Relaxed surfaces of BaCd2O3 (Pmmn)

Miller indices refer to the conventional cell with roughly a = 4.7 Å, b = 11.6 Å, c = 3.7 Å. A slab's termination, or an adsorbate's site, needn't be the most stable one. Unless it was free, the lattice is the bulk crystal's, which may come from another functional.

A (110) slab (8 Ba, 16 Cd and 24 O atoms), relaxed in r2SCAN:
48
Lattice="7.2253 0 0 0 12.4039 0 0 0 24.3952" pbc="T T F"
Ba 2.744 3.708 8.256
Ba 0.868 9.91 8.256
O 1.066 1.668 8.76
O 4.457 1.769 8.787
O 2.547 7.87 8.76
O 6.381 7.971 8.787
Cd 6.337 0.73 9.199
Cd 4.5 6.932 9.199
Cd 2.834 0.481 9.348
Cd 0.779 6.682 9.348
O 4.269 4.87 9.934
O 6.569 11.072 9.934
O 1.216 4.732 10.007
O 2.397 10.934 10.007
Cd 0.86 2.744 10.824
Cd 4.602 2.851 10.845
Cd 2.753 8.946 10.824
Cd 6.235 9.053 10.845
O 2.734 1.513 11.44
O 6.325 1.509 11.426
O 0.879 7.715 11.44
O 4.513 7.711 11.426
Ba 2.732 5.61 12.012
Ba 0.88 11.812 12.012
Ba 6.345 5.783 12.384
Ba 4.493 11.985 12.384
O 0.9 3.682 12.97
O 4.491 3.678 12.955
O 2.712 9.884 12.97
O 6.346 9.88 12.955
Cd 2.623 2.34 13.551
Cd 6.365 2.447 13.572
Cd 0.99 8.542 13.551
Cd 4.473 8.649 13.572
O 6.01 0.459 14.388
O 4.828 6.661 14.388
O 2.956 0.321 14.461
O 0.657 6.523 14.461
Cd 4.391 4.711 15.047
Cd 6.447 10.913 15.047
Cd 0.888 4.461 15.197
Cd 2.725 10.663 15.197
O 2.769 3.422 15.608
O 6.16 3.523 15.635
O 0.844 9.624 15.608
O 4.678 9.725 15.635
Ba 4.481 1.483 16.139
Ba 6.357 7.685 16.139

A (110) slab with OH added as an adsorbate (8 Ba, 16 Cd, 1 H and 25 O atoms, net moment 1 μB), relaxed in r2SCAN with the first 26 atoms held:
50
Lattice="7.2253 0 0 0 12.4039 0 0 0 24.3952" pbc="T T F"
Ba 2.744 3.708 7.006
Ba 0.868 9.91 7.006
O 1.066 1.668 7.51
O 4.457 1.769 7.537
O 2.547 7.87 7.51
O 6.381 7.971 7.537
Cd 6.337 0.73 7.949
Cd 4.5 6.932 7.949
Cd 2.834 0.481 8.098
Cd 0.779 6.682 8.098
O 4.269 4.87 8.684
O 6.569 11.072 8.684
O 1.216 4.732 8.757
O 2.397 10.934 8.757
Cd 0.86 2.744 9.574
Cd 4.602 2.851 9.595
Cd 2.753 8.946 9.574
Cd 6.235 9.053 9.595
O 2.734 1.513 10.19
O 6.325 1.509 10.176
O 0.879 7.715 10.19
O 4.513 7.711 10.176
Ba 2.732 5.61 10.762
Ba 0.88 11.812 10.762
Ba 6.345 5.783 11.134
Ba 4.493 11.985 11.134
O 0.872 3.663 11.705
O 4.48 3.685 11.683
O 2.729 9.87 11.708
O 6.353 9.885 11.672
Cd 2.605 2.34 12.288
Cd 1.013 8.568 12.309
Cd 4.468 8.64 12.308
Cd 6.335 2.42 12.375
O 2.832 0.292 13.012
O 4.83 6.634 13.108
O 5.931 0.433 13.156
O 0.674 6.525 13.167
Cd 4.379 4.69 13.79
Cd 6.461 10.916 13.803
Cd 0.877 4.483 13.931
Cd 2.732 10.732 14.16
O 2.734 3.434 14.307
O 0.824 9.589 14.325
O 4.723 9.604 14.273
O 6.165 3.575 14.356
Ba 6.38 7.665 14.893
Ba 4.283 1.374 14.973
O 3.186 11.813 16.08
H 3.064 11.186 16.794

A (110) slab with OH added as an adsorbate (8 Ba, 16 Cd, 1 H and 25 O atoms, net moment 1 μB), relaxed in HSE06+D4 with the first 26 atoms held:
50
Lattice="7.2253 0 0 0 12.4039 0 0 0 24.3952" pbc="T T F"
Ba 2.744 3.708 7.006
Ba 0.868 9.91 7.006
O 1.066 1.668 7.51
O 4.457 1.769 7.537
O 2.547 7.87 7.51
O 6.381 7.971 7.537
Cd 6.337 0.73 7.949
Cd 4.5 6.932 7.949
Cd 2.834 0.481 8.098
Cd 0.779 6.682 8.098
O 4.269 4.87 8.684
O 6.569 11.072 8.684
O 1.216 4.732 8.757
O 2.397 10.934 8.757
Cd 0.86 2.744 9.574
Cd 4.602 2.851 9.595
Cd 2.753 8.946 9.574
Cd 6.235 9.053 9.595
O 2.734 1.513 10.19
O 6.325 1.509 10.176
O 0.879 7.715 10.19
O 4.513 7.711 10.176
Ba 2.732 5.61 10.762
Ba 0.88 11.812 10.762
Ba 6.345 5.783 11.134
Ba 4.493 11.985 11.134
O 0.866 3.681 11.689
O 4.497 3.736 11.669
O 6.307 9.849 11.727
O 2.767 9.844 11.764
Cd 2.616 2.372 12.257
Cd 6.332 2.44 12.341
Cd 1.02 8.56 12.278
Cd 4.474 8.595 12.268
O 2.831 0.316 12.996
O 5.937 0.44 13.131
O 0.753 6.524 13.161
O 4.919 6.705 13.169
Cd 4.414 4.721 13.772
Cd 6.514 10.966 13.782
Cd 0.895 4.446 13.904
Cd 2.649 10.816 14.072
O 2.771 3.473 14.285
O 6.18 3.593 14.331
O 0.817 9.613 14.31
O 4.719 9.634 14.298
Ba 4.305 1.418 14.901
Ba 6.55 7.584 14.86
O 3.499 11.671 15.967
H 3.429 11.03 16.671

A (110) slab (8 Ba, 16 Cd and 24 O atoms), relaxed in HSE06+D4 with the first 26 atoms held:
48
Lattice="7.2253 0 0 0 12.4039 0 0 0 24.3952" pbc="T T F"
Ba 2.744 3.708 7.006
Ba 0.868 9.91 7.006
O 1.066 1.668 7.51
O 4.457 1.769 7.537
O 2.547 7.87 7.51
O 6.381 7.971 7.537
Cd 6.337 0.73 7.949
Cd 4.5 6.932 7.949
Cd 2.834 0.481 8.098
Cd 0.779 6.682 8.098
O 4.269 4.87 8.684
O 6.569 11.072 8.684
O 1.216 4.732 8.757
O 2.397 10.934 8.757
Cd 0.86 2.744 9.574
Cd 4.602 2.851 9.595
Cd 2.753 8.946 9.574
Cd 6.235 9.053 9.595
O 2.734 1.513 10.19
O 6.325 1.509 10.176
O 0.879 7.715 10.19
O 4.513 7.711 10.176
Ba 2.732 5.61 10.762
Ba 0.88 11.812 10.762
Ba 6.345 5.783 11.134
Ba 4.493 11.985 11.134
O 0.899 3.683 11.704
O 4.496 3.693 11.682
O 2.713 9.885 11.704
O 6.342 9.895 11.682
Cd 2.624 2.35 12.277
Cd 6.365 2.454 12.298
Cd 0.988 8.552 12.277
Cd 4.473 8.655 12.298
O 6.003 0.473 13.119
O 4.835 6.675 13.119
O 2.959 0.334 13.194
O 0.653 6.536 13.194
Cd 4.409 4.725 13.766
Cd 6.429 10.927 13.766
Cd 0.888 4.476 13.916
Cd 2.725 10.678 13.916
O 2.774 3.454 14.305
O 6.166 3.537 14.341
O 0.838 9.656 14.305
O 4.672 9.739 14.341
Ba 4.477 1.52 14.834
Ba 6.36 7.722 14.834
